Relaxed crystal structures

Y7InCr8Te8O48 (P-1), relaxed in r2SCAN+U:
{"group": "P-1", "cell": {"a": 10.238, "b": 10.238, "c": 10.927, "alpha": 103.55, "beta": 103.55, "gamma": 120}, "sites": [["Y", "1a", 0, 0, 0], ["Y", "1c", 0, 0.5, 0], ["Y", "1d", 0.5, 0, 0], ["Y", "2i", 0.249, 0.7494, 0.5], ["Y", "2i", 0.2498, 0.2503, 0.4996], ["In", "1e", 0.5, 0.5, 0], ["Cr", "2i", 0.0418, 0.7085, 0.7504], ["Cr", "2i", 0.0436, 0.2095, 0.7523], ["Cr", "2i", 0.4572, 0.7899, 0.2477], ["Cr", "2i", 0.4578, 0.2912, 0.2477], ["Te", "2i", 0.2099, 0.0444, 0.7525], ["Te", "2i", 0.211, 0.5428, 0.7527], ["Te", "2i", 0.292, 0.4584, 0.2475], ["Te", "2i", 0.2917, 0.9582, 0.25], ["O", "2i", 0.0041, 0.8258, 0.6407], ["O", "2i", 0.0051, 0.3258, 0.6428], ["O", "2i", 0.0744, 0.253, 0.1387], ["O", "2i", 0.0741, 0.7527, 0.1392], ["O", "2i", 0.1119, 0.1079, 0.8609], ["O", "2i", 0.1144, 0.6094, 0.8616], ["O", "2i", 0.1425, 0.637, 0.641], ["O", "2i", 0.1428, 0.1385, 0.6411], ["O", "2i", 0.1837, 0.0006, 0.3601], ["O", "2i", 0.1851, 0.5018, 0.3591], ["O", "2i", 0.2471, 0.5656, 0.1389], ["O", "2i", 0.248, 0.065, 0.1395], ["O", "2i", 0.252, 0.9357, 0.8615], ["O", "2i", 0.2572, 0.4364, 0.8646], ["O", "2i", 0.3164, 0.4987, 0.6412], ["O", "2i", 0.3171, 0.0004, 0.6428], ["O", "2i", 0.3583, 0.3626, 0.3575], ["O", "2i", 0.3589, 0.8625, 0.3598], ["O", "2i", 0.3865, 0.8911, 0.1392], ["O", "2i", 0.3885, 0.3925, 0.1354], ["O", "2i", 0.4268, 0.7491, 0.8611], ["O", "2i", 0.4282, 0.253, 0.8646], ["O", "2i", 0.4972, 0.1762, 0.36], ["O", "2i", 0.4976, 0.6753, 0.3588]]}

Y7AlCr8Te8O48 (P-1), relaxed in r2SCAN+U:
{"group": "P-1", "cell": {"a": 10.218, "b": 10.219, "c": 10.822, "alpha": 103.64, "beta": 103.66, "gamma": 120}, "sites": [["Y", "1a", 0, 0, 0], ["Y", "1c", 0, 0.5, 0], ["Y", "1d", 0.5, 0, 0], ["Y", "2i", 0.2473, 0.7476, 0.4999], ["Y", "2i", 0.2485, 0.2501, 0.4982], ["Al", "1e", 0.5, 0.5, 0], ["Cr", "2i", 0.0426, 0.7092, 0.7521], ["Cr", "2i", 0.0476, 0.2123, 0.7563], ["Cr", "2i", 0.4562, 0.787, 0.244], ["Cr", "2i", 0.4568, 0.2909, 0.2437], ["Te", "2i", 0.2137, 0.0501, 0.7569], ["Te", "2i", 0.2157, 0.5439, 0.7576], ["Te", "2i", 0.2915, 0.9578, 0.2497], ["Te", "2i", 0.2935, 0.4587, 0.2431], ["O", "2i", 0.0064, 0.8284, 0.6428], ["O", "2i", 0.0088, 0.3276, 0.6465], ["O", "2i", 0.0728, 0.7518, 0.1371], ["O", "2i", 0.0749, 0.2533, 0.1354], ["O", "2i", 0.1121, 0.1093, 0.8637], ["O", "2i", 0.1183, 0.6113, 0.8652], ["O", "2i", 0.1428, 0.1394, 0.6414], ["O", "2i", 0.1442, 0.6369, 0.6433], ["O", "2i", 0.1818, 0.9983, 0.3598], ["O", "2i", 0.1856, 0.5017, 0.3568], ["O", "2i", 0.2458, 0.5654, 0.1357], ["O", "2i", 0.2473, 0.0642, 0.1377], ["O", "2i", 0.2536, 0.9393, 0.8651], ["O", "2i", 0.2734, 0.441, 0.872], ["O", "2i", 0.3175, 0.4994, 0.6415], ["O", "2i", 0.3192, 0.0034, 0.6464], ["O", "2i", 0.3585, 0.3627, 0.354], ["O", "2i", 0.3599, 0.8618, 0.3594], ["O", "2i", 0.3852, 0.8896, 0.1372], ["O", "2i", 0.3962, 0.4011, 0.1281], ["O", "2i", 0.4298, 0.752, 0.8644], ["O", "2i", 0.4309, 0.2678, 0.8718], ["O", "2i", 0.4971, 0.1775, 0.3595], ["O", "2i", 0.4984, 0.6761, 0.3585]]}

SrY7Cr8Te8O48 (P-1), relaxed in r2SCAN+U:
{"group": "P-1", "cell": {"a": 10.247, "b": 10.247, "c": 11.074, "alpha": 62.44, "beta": 76.63, "gamma": 60}, "sites": [["Sr", "1a", 0, 0, 0], ["Y", "1c", 0, 0.5, 0], ["Y", "1d", 0.5, 0, 0], ["Y", "1e", 0.5, 0.5, 0], ["Y", "2i", 0.0002, 0.2498, 0.5002], ["Y", "2i", 0.4998, 0.2498, 0.5], ["Cr", "2i", 0.1659, 0.5404, 0.2527], ["Cr", "2i", 0.1672, 0.0397, 0.2528], ["Cr", "2i", 0.3333, 0.4591, 0.7484], ["Cr", "2i", 0.3333, 0.9591, 0.7472], ["Te", "2i", 0.1665, 0.2947, 0.7482], ["Te", "2i", 0.1686, 0.7906, 0.7482], ["Te", "2i", 0.3332, 0.2078, 0.2513], ["Te", "2i", 0.3352, 0.7075, 0.2518], ["O", "2i", 0.0018, 0.2635, 0.8542], ["O", "2i", 0.0034, 0.997, 0.6409], ["O", "2i", 0.0044, 0.5001, 0.6365], ["O", "2i", 0.0048, 0.75, 0.8575], ["O", "2i", 0.1784, 0.1832, 0.6411], ["O", "2i", 0.1781, 0.6846, 0.6392], ["O", "2i", 0.1788, 0.3906, 0.8574], ["O", "2i", 0.1822, 0.1426, 0.36], ["O", "2i", 0.1819, 0.6423, 0.3587], ["O", "2i", 0.1827, 0.4242, 0.1427], ["O", "2i", 0.1901, 0.8809, 0.854], ["O", "2i", 0.1923, 0.9255, 0.1458], ["O", "2i", 0.3166, 0.0763, 0.8573], ["O", "2i", 0.3167, 0.3597, 0.6387], ["O", "2i", 0.3175, 0.8598, 0.6361], ["O", "2i", 0.3194, 0.5734, 0.8572], ["O", "2i", 0.3213, 0.6123, 0.1426], ["O", "2i", 0.3219, 0.1111, 0.143], ["O", "2i", 0.3216, 0.315, 0.3605], ["O", "2i", 0.3222, 0.8137, 0.3637], ["O", "2i", 0.495, 0.0027, 0.3603], ["O", "2i", 0.4955, 0.2506, 0.143], ["O", "2i", 0.4957, 0.5023, 0.361], ["O", "2i", 0.498, 0.75, 0.1428]]}

Y7InCr8Te8O48 (P-1), relaxed in r2SCANh:
{"group": "P-1", "cell": {"a": 10.199, "b": 10.2, "c": 10.904, "alpha": 103.53, "beta": 103.52, "gamma": 120}, "sites": [["Y", "1a", 0, 0, 0], ["Y", "1c", 0, 0.5, 0], ["Y", "1d", 0.5, 0, 0], ["Y", "2i", 0.2489, 0.7493, 0.5], ["Y", "2i", 0.2497, 0.2503, 0.4995], ["In", "1e", 0.5, 0.5, 0], ["Cr", "2i", 0.0419, 0.7085, 0.7505], ["Cr", "2i", 0.0437, 0.2096, 0.7523], ["Cr", "2i", 0.4572, 0.7898, 0.2477], ["Cr", "2i", 0.4578, 0.2912, 0.2477], ["Te", "2i", 0.21, 0.0445, 0.7525], ["Te", "2i", 0.211, 0.5428, 0.7528], ["Te", "2i", 0.292, 0.4584, 0.2475], ["Te", "2i", 0.2917, 0.9582, 0.25], ["O", "2i", 0.0046, 0.8263, 0.6413], ["O", "2i", 0.0056, 0.3262, 0.6433], ["O", "2i", 0.0749, 0.2534, 0.1391], ["O", "2i", 0.0745, 0.753, 0.1396], ["O", "2i", 0.1119, 0.1079, 0.8605], ["O", "2i", 0.1145, 0.6093, 0.8612], ["O", "2i", 0.1429, 0.1386, 0.6415], ["O", "2i", 0.1427, 0.637, 0.6415], ["O", "2i", 0.1836, 0.0003, 0.3596], ["O", "2i", 0.185, 0.5015, 0.3586], ["O", "2i", 0.2474, 0.5656, 0.1393], ["O", "2i", 0.2482, 0.065, 0.1398], ["O", "2i", 0.2519, 0.9359, 0.8612], ["O", "2i", 0.2574, 0.4365, 0.8642], ["O", "2i", 0.3165, 0.4989, 0.6416], ["O", "2i", 0.3171, 0.0007, 0.6432], ["O", "2i", 0.3581, 0.3626, 0.357], ["O", "2i", 0.3587, 0.8624, 0.3593], ["O", "2i", 0.3866, 0.8913, 0.1396], ["O", "2i", 0.3888, 0.3931, 0.1359], ["O", "2i", 0.4264, 0.7488, 0.8607], ["O", "2i", 0.4277, 0.2529, 0.8641], ["O", "2i", 0.4968, 0.1757, 0.3594], ["O", "2i", 0.4972, 0.675, 0.3584]]}

Y7ScCr8Te8O48 (P-1), relaxed in r2SCAN+U:
{"group": "P-1", "cell": {"a": 10.229, "b": 10.23, "c": 10.917, "alpha": 103.55, "beta": 103.55, "gamma": 120}, "sites": [["Y", "1a", 0, 0, 0], ["Y", "1c", 0, 0.5, 0], ["Y", "1d", 0.5, 0, 0], ["Y", "2i", 0.2494, 0.25, 0.4993], ["Y", "2i", 0.2489, 0.7491, 0.5], ["Sc", "1e", 0.5, 0.5, 0], ["Cr", "2i", 0.042, 0.7087, 0.7509], ["Cr", "2i", 0.0444, 0.2102, 0.7528], ["Cr", "2i", 0.4574, 0.7895, 0.2472], ["Cr", "2i", 0.4577, 0.2914, 0.2472], ["Te", "2i", 0.2105, 0.0453, 0.7529], ["Te", "2i", 0.2115, 0.5427, 0.7532], ["Te", "2i", 0.2925, 0.4585, 0.2471], ["Te", "2i", 0.2915, 0.958, 0.2497], ["O", "2i", 0.0044, 0.8262, 0.6413], ["O", "2i", 0.0054, 0.3259, 0.643], ["O", "2i", 0.0737, 0.7524, 0.1387], ["O", "2i", 0.0748, 0.2531, 0.1381], ["O", "2i", 0.112, 0.1082, 0.8613], ["O", "2i", 0.1151, 0.6094, 0.8621], ["O", "2i", 0.1422, 0.1382, 0.6407], ["O", "2i", 0.1427, 0.6371, 0.6414], ["O", "2i", 0.1832, 0, 0.3597], ["O", "2i", 0.1849, 0.5016, 0.3586], ["O", "2i", 0.247, 0.5656, 0.1385], ["O", "2i", 0.2479, 0.065, 0.139], ["O", "2i", 0.2525, 0.9366, 0.8621], ["O", "2i", 0.2613, 0.4374, 0.8649], ["O", "2i", 0.3164, 0.4988, 0.6407], ["O", "2i", 0.3173, 0.0007, 0.643], ["O", "2i", 0.3583, 0.3626, 0.3572], ["O", "2i", 0.359, 0.8623, 0.3595], ["O", "2i", 0.3863, 0.8907, 0.1387], ["O", "2i", 0.3915, 0.3963, 0.1351], ["O", "2i", 0.4271, 0.7494, 0.8615], ["O", "2i", 0.4276, 0.2563, 0.8649], ["O", "2i", 0.4971, 0.1763, 0.3595], ["O", "2i", 0.4976, 0.6758, 0.3592]]}

Y7GaCr8Te8O48 (P-1), relaxed in r2SCAN+U:
{"group": "P-1", "cell": {"a": 10.225, "b": 10.225, "c": 10.849, "alpha": 61.89, "beta": 76.37, "gamma": 60}, "sites": [["Y", "1a", 0, 0, 0], ["Y", "1c", 0, 0.5, 0], ["Y", "1d", 0.5, 0, 0], ["Y", "2i", 0.0005, 0.2517, 0.4999], ["Y", "2i", 0.4988, 0.2502, 0.5013], ["Ga", "1e", 0.5, 0.5, 0], ["Cr", "2i", 0.1666, 0.2911, 0.7515], ["Cr", "2i", 0.1687, 0.7876, 0.7551], ["Cr", "2i", 0.3337, 0.7091, 0.2448], ["Cr", "2i", 0.335, 0.2115, 0.2447], ["Te", "2i", 0.1664, 0.0421, 0.2497], ["Te", "2i", 0.1706, 0.5437, 0.2438], ["Te", "2i", 0.3343, 0.4586, 0.7557], ["Te", "2i", 0.3359, 0.9516, 0.7557], ["O", "2i", 0.0024, 0.138, 0.3595], ["O", "2i", 0.0045, 0.11, 0.1377], ["O", "2i", 0.0064, 0.6108, 0.1358], ["O", "2i", 0.0067, 0.6368, 0.3575], ["O", "2i", 0.1775, 0.7513, 0.1367], ["O", "2i", 0.1789, 0.2479, 0.1376], ["O", "2i", 0.1799, 0.8229, 0.3597], ["O", "2i", 0.1807, 0.3271, 0.3544], ["O", "2i", 0.1806, 0.5654, 0.8633], ["O", "2i", 0.1838, 0.5018, 0.6424], ["O", "2i", 0.184, 0.9973, 0.6455], ["O", "2i", 0.1851, 0.0618, 0.8641], ["O", "2i", 0.3165, 0.0011, 0.36], ["O", "2i", 0.3169, 0.9356, 0.1382], ["O", "2i", 0.318, 0.4992, 0.3585], ["O", "2i", 0.3215, 0.2532, 0.8636], ["O", "2i", 0.3218, 0.1724, 0.6421], ["O", "2i", 0.3223, 0.6758, 0.6415], ["O", "2i", 0.3287, 0.4395, 0.1298], ["O", "2i", 0.3327, 0.7367, 0.8701], ["O", "2i", 0.4958, 0.3626, 0.6451], ["O", "2i", 0.4957, 0.3978, 0.8701], ["O", "2i", 0.4963, 0.8608, 0.6414], ["O", "2i", 0.4968, 0.8914, 0.8628]]}

LuY7Cr8Te8O48 (P-1), relaxed in r2SCAN+U:
{"group": "P-1", "cell": {"a": 10.238, "b": 10.238, "c": 10.967, "alpha": 62.18, "beta": 76.5, "gamma": 60}, "sites": [["Lu", "1a", 0, 0, 0], ["Y", "1c", 0, 0.5, 0], ["Y", "1d", 0.5, 0, 0], ["Y", "1e", 0.5, 0.5, 0], ["Y", "2i", 0.0002, 0.7498, 0.5003], ["Y", "2i", 0.4999, 0.2504, 0.5], ["Cr", "2i", 0.1664, 0.5426, 0.2491], ["Cr", "2i", 0.1666, 0.0419, 0.2491], ["Cr", "2i", 0.3333, 0.4582, 0.7503], ["Cr", "2i", 0.3329, 0.958, 0.7509], ["Te", "2i", 0.1662, 0.2909, 0.751], ["Te", "2i", 0.1665, 0.7919, 0.751], ["Te", "2i", 0.3334, 0.2084, 0.2499], ["Te", "2i", 0.3327, 0.7094, 0.249], ["O", "2i", 0.0043, 0.358, 0.6404], ["O", "2i", 0.0042, 0.3876, 0.8603], ["O", "2i", 0.0044, 0.8582, 0.6412], ["O", "2i", 0.0046, 0.8887, 0.8615], ["O", "2i", 0.176, 0.0739, 0.8615], ["O", "2i", 0.1783, 0.4966, 0.6406], ["O", "2i", 0.1783, 0.5747, 0.8604], ["O", "2i", 0.1782, 0.9973, 0.6404], ["O", "2i", 0.1806, 0.7548, 0.1385], ["O", "2i", 0.1828, 0.2518, 0.1398], ["O", "2i", 0.1829, 0.316, 0.3597], ["O", "2i", 0.1827, 0.8159, 0.3596], ["O", "2i", 0.3171, 0.1838, 0.6412], ["O", "2i", 0.3168, 0.2481, 0.8605], ["O", "2i", 0.3171, 0.6846, 0.6406], ["O", "2i", 0.3177, 0.7479, 0.8604], ["O", "2i", 0.3214, 0.0029, 0.3597], ["O", "2i", 0.3213, 0.5037, 0.3588], ["O", "2i", 0.3216, 0.4257, 0.1398], ["O", "2i", 0.3219, 0.926, 0.1397], ["O", "2i", 0.4952, 0.6134, 0.1395], ["O", "2i", 0.4952, 0.6421, 0.3594], ["O", "2i", 0.4955, 0.113, 0.1397], ["O", "2i", 0.4959, 0.1416, 0.3597]]}

LaY7Cr8Te8O48 (P-1), relaxed in r2SCAN+U:
{"group": "P-1", "cell": {"a": 10.259, "b": 10.259, "c": 11.069, "alpha": 103.4, "beta": 103.4, "gamma": 120}, "sites": [["La", "1a", 0, 0, 0], ["Y", "1c", 0, 0.5, 0], ["Y", "1d", 0.5, 0, 0], ["Y", "1e", 0.5, 0.5, 0], ["Y", "2i", 0.25, 0.2493, 0.4992], ["Y", "2i", 0.2509, 0.751, 0.5], ["Cr", "2i", 0.2081, 0.0411, 0.7472], ["Cr", "2i", 0.2079, 0.5412, 0.749], ["Cr", "2i", 0.2936, 0.4611, 0.2528], ["Cr", "2i", 0.2938, 0.9592, 0.2527], ["Te", "2i", 0.0408, 0.7053, 0.747], ["Te", "2i", 0.042, 0.2092, 0.7472], ["Te", "2i", 0.4587, 0.7919, 0.2505], ["Te", "2i", 0.4619, 0.2938, 0.2528], ["O", "2i", 0.0022, 0.1849, 0.3598], ["O", "2i", 0.0017, 0.684, 0.361], ["O", "2i", 0.0656, 0.7497, 0.142], ["O", "2i", 0.0686, 0.2587, 0.1449], ["O", "2i", 0.107, 0.6102, 0.8574], ["O", "2i", 0.1137, 0.1176, 0.8551], ["O", "2i", 0.1371, 0.1418, 0.6375], ["O", "2i", 0.1376, 0.6412, 0.6391], ["O", "2i", 0.1748, 0.9967, 0.3598], ["O", "2i", 0.1766, 0.4994, 0.3626], ["O", "2i", 0.2448, 0.9237, 0.858], ["O", "2i", 0.2473, 0.4258, 0.8576], ["O", "2i", 0.2536, 0.5758, 0.1419], ["O", "2i", 0.2624, 0.0763, 0.1449], ["O", "2i", 0.3232, 0.5014, 0.6392], ["O", "2i", 0.3254, 0.0027, 0.6399], ["O", "2i", 0.363, 0.358, 0.3598], ["O", "2i", 0.363, 0.8574, 0.3601], ["O", "2i", 0.3919, 0.3867, 0.1418], ["O", "2i", 0.3932, 0.8885, 0.1419], ["O", "2i", 0.4319, 0.7504, 0.8574], ["O", "2i", 0.4338, 0.2512, 0.8583], ["O", "2i", 0.4962, 0.8139, 0.6373], ["O", "2i", 0.4968, 0.3144, 0.64]]}

CaY7Cr8Te8O48 (P-1), relaxed in r2SCAN+U:
{"group": "P-1", "cell": {"a": 10.233, "b": 10.233, "c": 11.017, "alpha": 62.33, "beta": 76.57, "gamma": 60}, "sites": [["Ca", "1a", 0, 0, 0], ["Y", "1c", 0, 0.5, 0], ["Y", "1d", 0.5, 0, 0], ["Y", "1e", 0.5, 0.5, 0], ["Y", "2i", 0.0004, 0.2498, 0.4997], ["Y", "2i", 0.4998, 0.2495, 0.5], ["Cr", "2i", 0.1657, 0.2921, 0.7495], ["Cr", "2i", 0.1666, 0.7929, 0.7494], ["Cr", "2i", 0.3324, 0.709, 0.2507], ["Cr", "2i", 0.3333, 0.2081, 0.2506], ["Te", "2i", 0.166, 0.5417, 0.2497], ["Te", "2i", 0.1675, 0.0412, 0.2497], ["Te", "2i", 0.3333, 0.4589, 0.749], ["Te", "2i", 0.3335, 0.9574, 0.7504], ["O", "2i", 0.0022, 0.7422, 0.1428], ["O", "2i", 0.0032, 0.9996, 0.3593], ["O", "2i", 0.0043, 0.2468, 0.1411], ["O", "2i", 0.0043, 0.4973, 0.3614], ["O", "2i", 0.1783, 0.137, 0.3599], ["O", "2i", 0.1787, 0.4328, 0.1408], ["O", "2i", 0.1789, 0.6382, 0.3592], ["O", "2i", 0.1823, 0.1762, 0.641], ["O", "2i", 0.1823, 0.6759, 0.6402], ["O", "2i", 0.1828, 0.3923, 0.8585], ["O", "2i", 0.1841, 0.9309, 0.1429], ["O", "2i", 0.1864, 0.8872, 0.8573], ["O", "2i", 0.3163, 0.3248, 0.3602], ["O", "2i", 0.3175, 0.6076, 0.1413], ["O", "2i", 0.3175, 0.8236, 0.3616], ["O", "2i", 0.3183, 0.1083, 0.1409], ["O", "2i", 0.3212, 0.363, 0.6399], ["O", "2i", 0.3217, 0.0663, 0.8589], ["O", "2i", 0.3215, 0.5667, 0.8584], ["O", "2i", 0.3217, 0.8634, 0.6386], ["O", "2i", 0.4951, 0.0014, 0.6401], ["O", "2i", 0.4958, 0.2535, 0.8583], ["O", "2i", 0.4958, 0.5016, 0.64], ["O", "2i", 0.4969, 0.7522, 0.8592]]}
